Relaxed structures: Au5Zn8 with Cu on 4 of 10 Au sites and Sn on 2 of 16 Zn sites

The cell and atoms relaxed within their starting symmetry. The learned potential PET-MAD chose the sites of any additives.

The crystal (Au6Cu4Sn2Zn14), relaxed in r2SCAN:
{"group": "Cm", "cell": {"a": 9.326, "b": 13.036, "c": 7.792, "beta": 122.72}, "sites": [["Au", "2a", 0.0074, 0, 0.3973], ["Au", "2a", 0.0896, 0.5, 0.948], ["Au", "4b", 0.198, 0.1907, 0.0068], ["Au", "4b", 0.2543, 0.3257, 0.5688], ["Cu", "2a", 0.1672, 0.5, 0.6633], ["Cu", "2a", 0.3289, 0, 0.9859], ["Cu", "4b", 0.1794, 0.1635, 0.3456], ["Sn", "4b", 0.3693, 0.3715, 0.9822], ["Zn", "2a", 0.1609, 0, 0.1513], ["Zn", "2a", 0.2033, 0.5, 0.3446], ["Zn", "2a", 0.3476, 0, 0.5614], ["Zn", "2a", 0.4919, 0.5, 0.735], ["Zn", "4b", 0.0006, 0.3176, 0.6987], ["Zn", "4b", 0.0393, 0.3321, 0.101], ["Zn", "4b", 0.2103, 0.1365, 0.6943], ["Zn", "4b", 0.4049, 0.3025, 0.363], ["Zn", "4b", 0.4455, 0.1002, 0.3461]]}
